Relaxed point defects in Ag2CdGeTeSe3 (P1)

Each is one defect in a periodic cell, named by the atoms that it adds and removes. Nearby atoms may have rearranged, and its site needn't be the most stable one. Unless it was free, the lattice is the bulk crystal's, which may come from another functional.

One interstitial Cd atom (Ag12Cd7Ge6Se18Te6, charge +2), loosely relaxed in r2SCAN+rVV10:
49
Lattice="3.06 9.2574 5.6989 -3.0387 -9.3398 5.8191 12.0718 0.042 0.0218" pbc="T T T"
Ag 7.015 -0.349 0.267
Se 10.551 -1.497 1.048
Se 4.551 -1.583 1.218
Cd 4.836 1.268 1.188
Te 1.708 1.88 1.562
Te 7.733 1.851 1.677
Ag -0.438 -2.892 2.911
Cd 9.081 -0.397 2.918
Cd 2.9 -0.417 3.005
Ag 5.518 3.365 3.026
Ag 5.704 -2.939 3.13
Ag 11.671 3.254 3.093
Se 10.468 -4.72 4.31
Se 4.677 1.209 4.273
Se 10.729 1.19 4.288
Se 4.642 -4.914 4.435
Se 7.397 4.632 4.36
Se 13.549 4.568 4.403
Se 1.282 -1.682 4.528
Se 7.428 -1.589 4.547
Ag 9.407 3.104 5.488
Ge -0.09 -5.931 5.645
Ag 3.405 3.086 5.612
Ge 12.274 6.137 5.637
Ag 3.413 -2.981 5.698
Ge 6.149 6.194 5.653
Ge 6.186 -6.144 5.767
Ge 0.105 -0.012 5.772
Ge 6.201 0.023 5.771
Ag 9.322 -3 5.894
Se 1.464 -4.611 6.904
Se 1.519 1.523 6.911
Se 7.608 1.554 6.898
Se 7.511 -4.687 7.071
Te 10.581 4.915 7.166
Te 4.624 4.891 7.281
Te 10.607 -1.188 7.442
Te 4.532 -1.144 7.366
Cd 11.949 2.897 8.509
Cd -0.087 -3.327 8.625
Cd 5.859 -3.273 8.57
Cd 6.113 2.902 8.565
Ag 2.484 0.191 8.899
Ag 8.609 0.267 8.902
Se 7.817 -1.995 9.938
Se 1.625 -1.884 10.118
Se 4.286 1.723 10.122
Se 10.493 1.53 10.227
Ag 0.441 0.078 11.399

One interstitial Cd atom (Ag12Cd7Ge6Se18Te6, charge +1, atomic moments summing to 0.7 μB), loosely relaxed in r2SCAN+rVV10:
49
Lattice="3.06 9.2574 5.6989 -3.0387 -9.3398 5.8191 12.0718 0.042 0.0218" pbc="T T T"
Ag 7.147 -0.313 0.309
Se 4.559 -1.479 1.127
Se 10.55 -1.541 1.078
Cd 4.966 1.254 1.087
Te 1.626 1.855 1.528
Te 7.813 1.948 1.661
Ag -0.378 -2.923 2.942
Cd 9.073 -0.356 2.903
Cd 2.958 -0.329 2.936
Ag 5.713 -2.827 3.027
Ag 11.657 3.239 3.046
Ag 5.474 3.306 2.97
Se 4.676 1.234 4.349
Se 10.722 1.201 4.295
Se 7.353 4.516 4.332
Se 4.691 -4.816 4.41
Se 10.426 -4.7 4.356
Se 13.524 4.55 4.375
Se 1.341 -1.631 4.485
Se 7.41 -1.538 4.537
Ag 9.345 3.091 5.492
Ge -0.129 -5.964 5.645
Ag 3.319 3.055 5.637
Ge 6.244 -6.058 5.748
Ag 3.377 -2.971 5.74
Ge 6.145 6.128 5.681
Ge 12.272 6.099 5.654
Ge 0.121 -0.015 5.755
Ge 6.185 0.052 5.818
Ag 9.283 -2.923 5.886
Se 1.432 -4.625 6.875
Se 1.531 1.487 6.945
Se 7.63 1.525 6.987
Se 7.541 -4.599 7.085
Te 10.568 4.881 7.169
Te 4.575 4.804 7.287
Te 4.555 -1.172 7.42
Te 10.616 -1.165 7.441
Cd 11.99 2.902 8.507
Cd -0.12 -3.346 8.583
Cd 5.819 -3.329 8.636
Cd 6.148 2.947 8.61
Ag 2.476 0.095 8.93
Ag 8.61 0.223 9.006
Se 7.796 -2.033 9.975
Se 1.581 -1.972 10.101
Se 4.245 1.749 10.066
Se 10.515 1.565 10.226
Ag 0.439 -0.003 11.378

One interstitial Ge atom (Ag12Cd6Ge7Se18Te6, charge +4), relaxed in r2SCAN+rVV10:
49
Lattice="3.06 9.2574 5.6989 -3.0387 -9.3398 5.8191 12.0718 0.042 0.0218" pbc="T T T"
Se 10.425 -1.42 1.08
Se 4.612 -1.579 1.205
Te 7.657 1.685 1.467
Te 1.683 1.922 1.637
Cd 2.999 -0.245 2.809
Ag 11.545 3.115 2.779
Ag 5.779 3.129 2.963
Ag 5.528 -2.853 3.261
Ag -0.814 -2.694 3.299
Cd 8.899 -0.014 3.278
Se -1.346 -4.996 4.311
Se 1.316 -1.563 4.332
Se 4.745 1.156 4.257
Se 4.654 -5.037 4.356
Se 7.467 4.531 4.396
Se 10.739 1.412 4.461
Se 7.41 -1.64 4.641
Se 1.619 4.77 4.552
Ag 3.248 -3.093 5.471
Ag 9.487 -3.091 5.719
Ge 0.182 0.012 5.71
Ge 11.952 6.239 5.656
Ge 0.151 -6.151 5.798
Ge 6.2 -6.238 5.765
Ge 6.089 -0.043 5.815
Ag 9.372 3.218 5.75
Ge 6.37 6.096 5.764
Ge 3.045 6.236 5.857
Ag 3.686 2.751 5.962
Se 1.661 -4.724 6.946
Se 7.525 -4.637 6.903
Se 1.512 1.577 6.903
Se 7.446 1.59 6.889
Te 4.411 -1.368 7.29
Te 10.589 -1.144 7.329
Te 4.654 4.869 7.418
Te 10.545 5.014 7.409
Cd -0.132 -3.37 8.204
Cd 5.827 -3.421 8.495
Cd 11.994 2.928 8.557
Ag 2.606 0.189 8.758
Ag 8.536 0.213 8.796
Cd 6.219 2.313 9.05
Se 7.631 -1.959 9.872
Se 10.45 1.467 10.102
Se 1.631 -1.994 10.234
Se 4.291 1.304 10.376
Ag 0.594 0.431 11.1
Ag 6.442 -0.167 11.327

One interstitial Ge atom (Ag12Cd6Ge7Se18Te6, charge +2), loosely relaxed in r2SCAN+rVV10:
49
Lattice="3.06 9.2574 5.6989 -3.0387 -9.3398 5.8191 12.0718 0.042 0.0218" pbc="T T T"
Ag 6.785 -0.462 0.324
Se 10.524 -1.506 1.127
Se 4.401 -1.549 1.23
Ge 4.824 1.313 1.159
Te 1.527 1.845 1.499
Te 7.714 1.79 1.587
Ag 5.607 3.329 2.906
Ag -0.472 -2.869 3.025
Cd 9.096 -0.349 3.004
Cd 2.861 -0.199 3.04
Ag 5.637 -2.884 3.068
Ag 11.726 3.292 3.141
Se 10.455 -4.753 4.312
Se 4.67 -4.881 4.442
Se 10.726 1.246 4.362
Se 4.682 1.288 4.375
Se 7.375 4.59 4.396
Se 1.304 -1.611 4.523
Se 7.359 -1.565 4.521
Se 13.556 4.56 4.514
Ag 9.342 3.099 5.585
Ge -0.148 -5.96 5.699
Ag 3.326 -3.017 5.703
Ge 12.247 6.134 5.701
Ge 6.096 6.151 5.672
Ge 6.193 -6.154 5.756
Ag 9.212 -3.013 5.827
Ge 0.075 -0.033 5.826
Ge 6.135 0.014 5.807
Ag 3.382 3.047 5.797
Se 1.387 -4.6 6.914
Se 7.581 1.505 6.943
Se 1.486 1.475 7.003
Se 7.501 -4.709 7.096
Te 10.552 4.922 7.228
Te 10.546 -1.258 7.425
Te 4.529 -1.236 7.386
Te 4.602 4.911 7.369
Cd 11.924 2.899 8.534
Cd 5.875 -3.317 8.633
Cd 6.148 2.931 8.579
Cd -0.156 -3.348 8.674
Ag 2.621 0.172 8.943
Ag 8.619 0.21 8.904
Se 7.793 -2.002 10.003
Se 1.633 -1.939 10.068
Se 10.468 1.504 10.216
Se 4.335 1.738 10.193
Ag 0.361 -0.057 11.356

One interstitial Ge atom (Ag12Cd6Ge7Se18Te6, charge +3, atomic moments summing to 0.7 μB), relaxed in r2SCAN+rVV10:
49
Lattice="3.06 9.2574 5.6989 -3.0387 -9.3398 5.8191 12.0718 0.042 0.0218" pbc="T T T"
Se 10.352 -1.412 1.118
Se 4.605 -1.518 1.214
Te 7.634 1.772 1.531
Te 1.599 1.889 1.561
Cd 2.967 -0.189 2.826
Ag 5.676 3.192 3.022
Ag 11.66 3.252 2.996
Ag -0.622 -2.796 3.102
Ag 5.46 -2.868 3.235
Cd 8.898 -0.121 3.151
Se -1.351 -4.952 4.317
Se 4.689 1.206 4.323
Se 4.685 -5.033 4.394
Se 1.333 -1.573 4.367
Se 10.741 1.308 4.372
Se 7.486 4.553 4.398
Se 13.554 4.743 4.485
Se 7.366 -1.648 4.597
Ag 3.307 -3.063 5.485
Ag 9.446 3.167 5.644
Ag 9.47 -3.057 5.719
Ge 0.163 -0.003 5.727
Ge 11.94 6.232 5.689
Ge 0.126 -6.179 5.765
Ge 6.219 -6.226 5.825
Ge 6.106 -0.029 5.801
Ge 6.392 6.139 5.76
Ag 3.606 2.977 5.864
Ge 3.055 6.135 5.863
Se 1.609 -4.739 6.941
Se 7.538 1.516 6.895
Se 1.51 1.565 6.893
Se 7.576 -4.66 6.969
Te 4.446 -1.34 7.306
Te 10.577 -1.154 7.353
Te 10.527 4.946 7.393
Te 4.83 4.837 7.497
Cd -0.182 -3.408 8.236
Cd 5.853 -3.407 8.485
Cd 12.023 2.899 8.601
Ag 2.553 0.144 8.765
Ag 8.545 0.22 8.903
Cd 6.184 2.461 8.891
Se 7.596 -1.937 9.947
Se 1.674 -2.031 10.141
Se 10.474 1.474 10.173
Se 4.314 1.356 10.28
Ag 0.534 0.169 11.188
Ag 6.461 -0.042 11.32

One interstitial Ge atom (Ag12Cd6Ge7Se18Te6, charge +1, atomic moments summing to 0.6 μB), loosely relaxed in r2SCAN+rVV10:
49
Lattice="3.06 9.2574 5.6989 -3.0387 -9.3398 5.8191 12.0718 0.042 0.0218" pbc="T T T"
Ag 6.802 -0.387 0.303
Se 4.389 -1.49 1.083
Se 10.524 -1.503 1.1
Ge 4.905 1.24 1.192
Te 1.581 1.792 1.524
Te 7.793 1.866 1.593
Ag 5.626 3.339 2.801
Ag -0.434 -2.845 2.992
Ag 5.625 -2.746 2.973
Cd 9.093 -0.337 2.97
Cd 2.966 -0.24 3.065
Ag 11.72 3.23 3.094
Se 10.469 -4.742 4.322
Se 4.731 -4.818 4.388
Se 10.698 1.237 4.381
Se 4.726 1.314 4.401
Se 7.347 4.515 4.386
Se 1.32 -1.613 4.521
Se 7.359 -1.543 4.518
Se 13.51 4.548 4.478
Ag 9.313 3.109 5.598
Ge -0.129 -5.981 5.704
Ag 3.356 -3.011 5.696
Ge 6.048 6.053 5.724
Ge 12.239 6.134 5.693
Ge 6.222 -6.08 5.757
Ag 9.211 -3.01 5.818
Ge 0.068 -0.048 5.817
Ge 6.144 0.029 5.836
Ag 3.26 2.967 5.774
Se 1.355 -4.531 6.875
Se 1.464 1.427 7.048
Se 7.577 1.512 7.004
Se 7.511 -4.652 7.128
Te 10.542 4.937 7.228
Te 4.527 -1.232 7.407
Te 10.518 -1.24 7.416
Te 4.49 4.771 7.377
Cd 11.941 2.929 8.542
Cd -0.19 -3.356 8.651
Cd 5.836 -3.334 8.702
Cd 6.136 2.944 8.651
Ag 2.594 0.109 9.005
Ag 8.624 0.237 8.976
Se 7.788 -1.994 10.002
Se 1.589 -2.009 10.081
Se 10.49 1.553 10.238
Se 4.356 1.687 10.226
Ag 0.389 -0.049 11.34

Se in place of one Ag atom (Ag11Cd6Ge6Se19Te6, charge +3), relaxed in r2SCAN+rVV10:
48
Lattice="3.06 9.2574 5.6989 -3.0387 -9.3398 5.8191 12.0718 0.042 0.0218" pbc="T T T"
Se 4.453 -1.692 1.221
Se 10.458 -1.423 1.178
Te 7.631 1.63 1.537
Te 1.512 1.874 1.526
Cd 2.873 -0.217 2.763
Se 5.865 3.285 2.913
Ag -0.389 -2.808 2.982
Ag 11.699 3.409 3.102
Ag 5.487 -3.021 3.187
Cd 9.124 -0.382 3.184
Se -1.262 -4.914 4.304
Se 4.724 1.205 4.297
Se 10.845 1.246 4.283
Se 7.529 4.617 4.368
Se 4.472 -4.992 4.482
Se 7.337 -1.687 4.518
Se 1.426 -1.586 4.474
Se 13.465 4.655 4.547
Ag 9.355 -3.143 5.635
Ag 3.425 -2.925 5.646
Ag 9.537 3.084 5.602
Ge 0.095 -6.277 5.724
Ag 3.32 2.911 5.717
Ge 6.036 6.145 5.729
Ge 12.154 6.251 5.73
Ge 6.112 -6.104 5.779
Ge 0.156 -0.038 5.77
Ge 6.242 -0.028 5.806
Se 1.552 -4.665 6.922
Se 7.641 1.539 6.883
Se 7.503 -4.656 7.008
Se 1.435 1.52 7.012
Te 10.635 -1.383 7.29
Te 4.503 4.802 7.29
Te 10.528 4.956 7.282
Te 4.532 -1.134 7.379
Cd 6.009 2.768 8.527
Cd 6.043 -3.148 8.575
Cd -0.114 -3.42 8.692
Ag 8.836 0.147 8.713
Cd 11.982 2.996 8.671
Ag 2.477 0.179 8.923
Se 1.628 -1.95 10.074
Se 7.709 -1.772 10.108
Se 4.425 1.439 10.164
Se 10.429 1.556 10.274
Ag 0.363 -0.059 11.397
Ag 6.178 -0.127 11.447

Se in place of one Ag atom (Ag11Cd6Ge6Se19Te6, charge +1), relaxed in r2SCAN+rVV10:
48
Lattice="3.06 9.2574 5.6989 -3.0387 -9.3398 5.8191 12.0718 0.042 0.0218" pbc="T T T"
Se 4.553 -1.572 1.219
Te 1.628 1.82 1.451
Te 7.597 1.816 1.619
Cd 9.035 -0.311 2.78
Ag -0.498 -2.823 2.894
Cd 3.026 -0.357 2.963
Ag 5.642 -2.965 3.122
Ag 11.644 3.248 3.069
Ag 5.626 3.26 3.086
Se -1.346 -4.854 4.341
Se 4.677 1.214 4.345
Se 10.713 1.185 4.276
Se 4.609 -4.932 4.437
Se 1.289 -1.622 4.435
Se 13.465 4.583 4.423
Se 7.436 -1.584 4.454
Se 7.447 4.555 4.469
Ag 9.324 2.928 5.62
Ag 3.377 3.11 5.639
Ge 0.184 -6.062 5.719
Ag 3.192 -3.08 5.695
Ag 9.352 -3.033 5.717
Ge 0.102 -0.021 5.749
Ge 12.078 6.077 5.697
Ge 6.164 -0.057 5.766
Ge 6.243 6.11 5.788
Ge 6.073 -6.124 5.889
Se 13.498 7.659 6.67
Se 1.545 1.471 6.896
Se 7.539 -4.665 7.026
Se 7.569 1.407 7.02
Se 1.45 -4.634 7.109
Te 4.538 -1.325 7.317
Te 10.51 4.768 7.26
Te 4.603 4.873 7.34
Te 10.571 -1.229 7.381
Cd 5.884 -3.381 8.628
Cd 6.045 2.847 8.585
Cd 12.16 2.949 8.554
Cd -0.124 -3.234 8.768
Ag 2.718 0.237 8.856
Ag 8.665 0.123 9.052
Se 7.606 -1.977 10.087
Se 1.838 -1.929 10.125
Se 10.455 1.671 10.191
Se 4.499 1.549 10.264
Se 0.548 0.359 11.149
Ag 6.435 -0.044 11.427

Se in place of one Cd atom (Ag12Cd5Ge6Se19Te6, charge +2), loosely relaxed in r2SCAN+rVV10:
48
Lattice="3.06 9.2574 5.6989 -3.0387 -9.3398 5.8191 12.0718 0.042 0.0218" pbc="T T T"
Se 4.527 -1.589 1.191
Se 10.537 -1.531 1.192
Te 1.573 1.816 1.639
Te 7.545 1.836 1.579
Cd 9.002 -0.18 2.85
Cd 3.03 -0.241 2.882
Ag -0.405 -2.936 3.043
Ag 5.58 3.29 3.032
Ag 5.653 -2.94 3.095
Ag 11.589 3.163 3.144
Se 4.665 -4.976 4.347
Se 4.709 1.225 4.341
Se 13.407 4.705 4.333
Se -1.389 -4.954 4.352
Se 1.42 -1.638 4.442
Se 7.4 4.636 4.375
Se 7.446 -1.57 4.465
Se 10.654 1.171 4.498
Ag 3.284 3.134 5.483
Ag 9.265 3.144 5.634
Ag 3.351 -3.17 5.664
Ag 9.21 -3.173 5.677
Ge 0.25 -0.035 5.723
Ge 6.191 6.147 5.734
Ge 12.16 6.252 5.719
Ag -2.762 -9.229 5.778
Ge 0.028 -6.216 5.794
Ge 6.096 -6.216 5.812
Ge 6.175 -0.021 5.765
Se 1.53 1.553 6.916
Se 1.466 -4.673 6.98
Se 7.58 1.466 6.979
Se 7.511 -4.768 7.051
Te 4.543 4.851 7.236
Te 10.656 -1.428 7.306
Te 4.569 -1.334 7.305
Te 10.609 4.887 7.26
Cd 5.976 -3.331 8.633
Cd 5.985 2.847 8.568
Cd 12.012 2.895 8.626
Se 0.056 -3.198 8.719
Ag 8.777 0.096 8.797
Ag 2.777 0.282 8.786
Se 7.684 -1.868 10.08
Se 1.742 -1.697 10.144
Se 10.464 1.51 10.227
Se 4.481 1.527 10.301
Ag 6.397 -0.074 11.455

Se in place of one Cd atom (Ag12Cd5Ge6Se19Te6, charge +1, atomic moments summing to 0.7 μB), loosely relaxed in r2SCAN+rVV10:
48
Lattice="3.06 9.2574 5.6989 -3.0387 -9.3398 5.8191 12.0718 0.042 0.0218" pbc="T T T"
Ag 6.252 -0.039 0.117
Te 1.45 1.511 1.299
Se 4.6 -1.677 1.425
Se 10.389 -1.672 1.387
Te 7.525 1.878 1.613
Ag 5.654 3.604 2.838
Cd 3.02 -0.156 2.906
Cd 8.959 -0.092 2.942
Ag 11.936 3.122 2.946
Ag -0.188 -2.962 3.108
Ag 5.961 -2.985 3.243
Se -1.322 -5.047 4.212
Se 4.847 1.306 4.153
Se 13.459 4.868 4.282
Se 10.764 1.275 4.392
Se 7.456 4.703 4.355
Se 4.662 -4.873 4.459
Se 1.497 -1.602 4.515
Se 7.592 -1.545 4.629
Ag 3.304 3.056 5.375
Ag 3.056 8.89 5.517
Ag 9.123 2.973 5.58
Ge 0.04 -6.305 5.727
Ag 9.405 -3.356 5.749
Ge 0.194 -0.048 5.718
Ge 6.082 -0.04 5.709
Ge 6.288 6.25 5.732
Ge 6.084 -6.23 5.814
Ge 12.05 6.187 5.753
Ag 2.888 -3.613 5.982
Se 1.501 1.577 6.842
Se 7.534 -4.784 7.04
Se 7.396 1.484 6.984
Te 4.487 -1.533 7.102
Te 4.53 4.88 7.056
Se 0.85 -4.667 7.186
Te 10.51 4.717 7.194
Te 10.589 -1.384 7.278
Ag 3.195 0.467 8.423
Cd 6.073 -3.264 8.638
Cd 11.998 2.827 8.627
Cd 5.997 3.054 8.595
Ag 8.743 0.15 8.713
Se -0.217 -2.553 9.393
Se 2.16 -1.45 10.138
Se 7.67 -1.783 10.151
Se 10.427 1.467 10.227
Se 4.615 1.547 10.253

Te in place of one Ag atom (Ag11Cd6Ge6Se18Te7, charge +3), loosely relaxed in r2SCAN+rVV10:
48
Lattice="3.06 9.2574 5.6989 -3.0387 -9.3398 5.8191 12.0718 0.042 0.0218" pbc="T T T"
Se 4.471 -1.622 1.238
Se 10.511 -1.444 1.219
Te 1.508 1.911 1.54
Te 7.588 1.752 1.564
Cd 2.728 -0.287 2.687
Ag -0.408 -2.875 3.026
Cd 9.034 -0.303 3.067
Ag 11.645 3.437 3.114
Ag 5.49 -2.987 3.183
Te 5.62 3.32 3.167
Se 10.846 1.223 4.225
Se -1.318 -4.978 4.275
Se 4.645 1.011 4.343
Se 4.514 -5.002 4.417
Se 7.389 -1.693 4.502
Se 1.422 -1.636 4.499
Se 7.605 4.655 4.481
Se 13.475 4.658 4.506
Ag 9.444 -3.118 5.614
Ag 3.499 -2.962 5.631
Ag 3.401 2.954 5.58
Ag 9.644 3.04 5.624
Ge 0.085 -6.271 5.701
Ge 0.148 -0.043 5.737
Ge 6.109 6.182 5.737
Ge 6.118 -6.08 5.792
Ge 12.21 6.245 5.76
Ge 6.269 -0.109 5.855
Se 1.466 -4.604 6.861
Se 7.622 1.54 6.858
Se 7.536 -4.626 6.98
Se 1.448 1.535 6.954
Te 4.528 4.807 7.248
Te 10.583 -1.29 7.301
Te 10.557 4.948 7.295
Te 4.548 -1.21 7.415
Cd 5.98 2.761 8.514
Cd -0.169 -3.343 8.644
Cd 6.101 -3.179 8.62
Cd 11.927 2.9 8.658
Ag 8.738 0.218 8.794
Ag 2.476 0.196 8.864
Se 1.686 -1.962 10.033
Se 7.739 -1.782 10.153
Se 4.42 1.429 10.164
Se 10.414 1.516 10.344
Ag 0.435 -0.097 11.414
Ag 6.25 -0.074 11.443

Te in place of one Ag atom (Ag11Cd6Ge6Se18Te7, charge +1), loosely relaxed in r2SCAN+rVV10:
48
Lattice="3.06 9.2574 5.6989 -3.0387 -9.3398 5.8191 12.0718 0.042 0.0218" pbc="T T T"
Se 10.305 -1.606 1.138
Se 4.522 -1.561 1.163
Te 1.657 1.803 1.46
Te 7.496 1.819 1.529
Cd 8.849 -0.254 2.875
Ag -0.498 -2.84 2.985
Cd 3.002 -0.354 2.955
Ag 5.672 -2.866 3.072
Ag 5.681 3.349 3.099
Ag 11.706 3.272 3.1
Se 10.764 1.135 4.198
Se 4.769 1.178 4.238
Se -1.387 -4.882 4.37
Se 4.633 -4.82 4.477
Se 1.349 -1.674 4.473
Se 7.564 4.482 4.495
Se 13.491 4.599 4.489
Se 7.411 -1.613 4.59
Ag 9.459 2.833 5.637
Ag 3.557 3.059 5.554
Ge 0.187 -6.07 5.718
Ge 0.128 -0.05 5.72
Ge 12.041 6.065 5.731
Ag 9.39 -3.057 5.824
Ge 6.123 -0.036 5.82
Ge 6.295 6.021 5.771
Ge 6.07 -6.123 5.872
Ag 3.258 -3.06 5.881
Se 1.528 1.562 6.741
Se 7.541 1.467 7.018
Se 7.506 -4.679 7.067
Se 1.403 -4.627 7.125
Te 10.482 4.735 7.291
Te 4.562 4.889 7.299
Te 4.465 -1.164 7.445
Te 10.56 -1.139 7.411
Cd 5.775 -3.355 8.557
Cd 12.146 2.889 8.559
Cd 6.088 2.97 8.621
Cd -0.218 -3.233 8.729
Ag 2.483 0.602 8.94
Ag 8.506 0.184 9.085
Se 2.089 -2.16 9.841
Se 7.643 -2.055 10.002
Se 4.509 1.581 10.223
Se 10.4 1.649 10.184
Te 0.676 0.011 10.954
Ag 6.484 -0.136 11.345

Te in place of one Ag atom (Ag11Cd6Ge6Se18Te7, charge +2, atomic moments summing to 0.7 μB), loosely relaxed in r2SCAN+rVV10:
48
Lattice="3.06 9.2574 5.6989 -3.0387 -9.3398 5.8191 12.0718 0.042 0.0218" pbc="T T T"
Se 4.518 -1.568 1.188
Se 10.515 -1.525 1.214
Te 1.568 1.929 1.596
Te 7.597 1.916 1.562
Cd 2.807 -0.286 2.733
Cd 8.908 -0.215 2.832
Ag -0.436 -2.83 3.139
Ag 5.533 -2.9 3.159
Ag 11.548 3.379 3.151
Te 5.281 3.428 3.352
Se 10.832 1.135 4.17
Se -1.318 -5.005 4.274
Se 4.675 -5.032 4.319
Se 13.453 4.663 4.423
Se 7.454 -1.652 4.465
Se 1.47 -1.639 4.532
Se 4.576 0.98 4.514
Se 7.425 4.604 4.469
Ag 9.628 2.975 5.546
Ag 3.586 -3.091 5.636
Ag 9.482 -3.103 5.607
Ag 3.355 3.119 5.6
Ge 0.114 -6.251 5.72
Ge 0.166 -0.039 5.724
Ge 12.199 6.211 5.728
Ge 6.191 -6.186 5.77
Ge 6.095 6.22 5.779
Ge 6.285 -0.137 5.862
Se 1.439 -4.54 6.841
Se 7.592 -4.672 6.942
Se 1.481 1.533 6.937
Se 7.61 1.521 6.893
Te 10.519 4.901 7.224
Te 10.561 -1.228 7.286
Te 4.593 -1.304 7.428
Te 4.549 4.874 7.353
Cd 6.066 -3.365 8.609
Cd -0.178 -3.26 8.62
Cd 5.988 2.78 8.56
Cd 11.942 2.9 8.6
Ag 2.541 0.169 8.83
Ag 8.636 0.191 8.878
Se 1.653 -1.915 10.09
Se 7.682 -1.874 10.129
Se 4.441 1.425 10.194
Se 10.503 1.457 10.261
Ag 6.427 0.006 11.435
Ag 0.42 -0.043 11.465

Te in place of one Cd atom (Ag12Cd5Ge6Se18Te7, charge +2), relaxed in r2SCAN+rVV10:
48
Lattice="3.06 9.2574 5.6989 -3.0387 -9.3398 5.8191 12.0718 0.042 0.0218" pbc="T T T"
Ag 6.352 0.06 0.037
Se 10.523 -1.574 1.21
Se 4.562 -1.579 1.282
Te 7.57 1.892 1.63
Te 1.597 1.898 1.676
Cd 8.966 -0.211 2.817
Cd 3.012 -0.192 2.882
Ag 5.514 3.368 3.038
Ag -0.424 -2.992 3.067
Ag 11.406 3.035 3.135
Ag 5.682 -2.915 3.199
Se -1.448 -4.989 4.334
Se 4.692 -5.032 4.298
Se 4.727 1.256 4.32
Se 7.367 4.708 4.338
Se 13.243 4.668 4.341
Se 1.394 -1.621 4.408
Se 7.495 -1.575 4.518
Se 10.58 1.091 4.574
Ag 3.248 3.181 5.432
Ag 3.449 -3.074 5.465
Ag 9.219 3.182 5.572
Ge 0.022 -6.242 5.718
Ge 6.204 0.007 5.745
Ge 12.09 6.266 5.729
Ge 6.112 -6.217 5.805
Ag 9.331 -3.134 5.779
Ge 0.225 -0.076 5.759
Ge 6.218 6.229 5.758
Ag -2.839 -9.164 5.897
Se 1.589 -4.71 6.74
Se 1.513 1.544 6.888
Se 7.551 -4.776 7.036
Se 7.587 1.492 6.976
Te 4.601 -1.359 7.239
Te 4.538 4.878 7.196
Te 10.548 4.895 7.267
Te 10.769 -1.492 7.462
Cd 5.94 2.85 8.542
Cd 6.029 -3.324 8.611
Cd 11.963 2.862 8.576
Ag 2.843 0.248 8.663
Ag 8.777 0.083 8.762
Te 0.321 -3.506 8.867
Se 7.622 -1.807 10.126
Se 1.772 -1.572 10.242
Se 10.458 1.485 10.226
Se 4.471 1.487 10.257

Te in place of one Cd atom (Ag12Cd5Ge6Se18Te7, charge +1, atomic moments summing to 0.7 μB), loosely relaxed in r2SCAN+rVV10:
48
Lattice="3.06 9.2574 5.6989 -3.0387 -9.3398 5.8191 12.0718 0.042 0.0218" pbc="T T T"
Se 10.499 -1.518 1.196
Se 4.547 -1.53 1.26
Te 1.599 1.886 1.557
Te 7.556 1.91 1.603
Cd 8.96 -0.163 2.857
Cd 2.993 -0.144 2.894
Ag 11.56 3.258 3
Ag 5.552 3.476 3.037
Ag -0.536 -2.944 3.089
Ag 5.553 -2.853 3.261
Se -1.451 -5.003 4.318
Se 4.648 -5.038 4.314
Se 4.798 1.251 4.277
Se 1.336 -1.54 4.373
Se 10.675 1.262 4.377
Se 7.458 4.65 4.42
Se 7.5 -1.588 4.521
Se 13.205 4.528 4.695
Ag 3.414 -2.974 5.391
Ag 3.518 3.131 5.609
Ag 9.384 3.158 5.65
Ge 0.092 -6.23 5.667
Ag 9.524 -3.003 5.732
Ge 0.128 0.001 5.735
Ge 6.208 -0.015 5.749
Ag 3.261 -9.183 5.764
Ge 6.123 -6.194 5.797
Ge 6.266 6.158 5.82
Ge 12.035 6.298 5.786
Se 1.586 -4.683 6.651
Se 7.539 -4.654 6.927
Se 1.545 1.52 6.887
Se 7.599 1.483 6.945
Te 4.568 -1.337 7.263
Te 4.608 4.91 7.366
Te 10.511 4.955 7.377
Te 10.851 -1.39 7.46
Cd 11.976 2.852 8.535
Cd 6.002 -3.331 8.61
Cd 5.961 2.748 8.563
Ag 2.523 0.029 8.741
Ag 8.779 0.007 8.694
Te 0.265 -3.95 9.07
Se 7.596 -1.8 10.132
Se 4.343 1.384 10.129
Se 1.649 -1.897 10.249
Se 10.424 1.495 10.186
Ag 0.276 0.062 11.421

Te in place of one Ge atom (Ag12Cd6Ge5Se18Te7, charge +2), loosely relaxed in r2SCAN+rVV10:
48
Lattice="3.06 9.2574 5.6989 -3.0387 -9.3398 5.8191 12.0718 0.042 0.0218" pbc="T T T"
Se 4.508 -1.465 1.228
Se 10.571 -1.577 1.273
Te 7.533 1.855 1.536
Te 1.35 1.812 1.743
Cd 8.935 -0.189 2.792
Cd 2.944 -0.23 2.942
Ag -0.446 -3.029 3.127
Ag 5.561 -2.91 3.097
Ag 5.651 3.311 3.134
Ag 11.504 3.371 3.169
Se 10.781 1.176 4.232
Se -1.49 -5.018 4.365
Se 4.634 -4.934 4.415
Se 7.41 -1.577 4.431
Se 4.665 1.265 4.361
Se 1.384 -1.659 4.485
Se 13.465 4.617 4.462
Se 7.457 4.665 4.499
Ag 9.492 3.105 5.539
Ag 3.379 3.155 5.64
Ag 3.385 -3.003 5.69
Ag 9.307 -3.049 5.663
Ge 0.142 -0.073 5.737
Ge 6.233 0.043 5.716
Te 0.222 -6.346 5.792
Ge 6.126 -6.189 5.812
Ge 6.198 6.243 5.764
Ge 12.238 6.191 5.758
Se 1.505 1.495 6.869
Se 7.719 1.486 6.866
Se 7.509 -4.651 7.004
Se 1.575 -4.577 7.066
Te 10.593 -1.296 7.324
Te 4.628 4.905 7.324
Te 10.619 4.912 7.323
Te 4.683 -1.24 7.384
Cd 6.17 2.89 8.439
Cd 11.928 2.766 8.511
Cd -0.113 -3.315 8.72
Cd 5.999 -3.327 8.723
Ag 2.473 0 8.695
Ag 8.691 0.134 8.856
Se 4.541 1.234 9.785
Se 7.743 -1.896 10.149
Se 1.617 -1.894 10.178
Se 10.458 1.489 10.252
Ag 6.367 0.01 11.318
Ag 0.293 -0.047 11.495
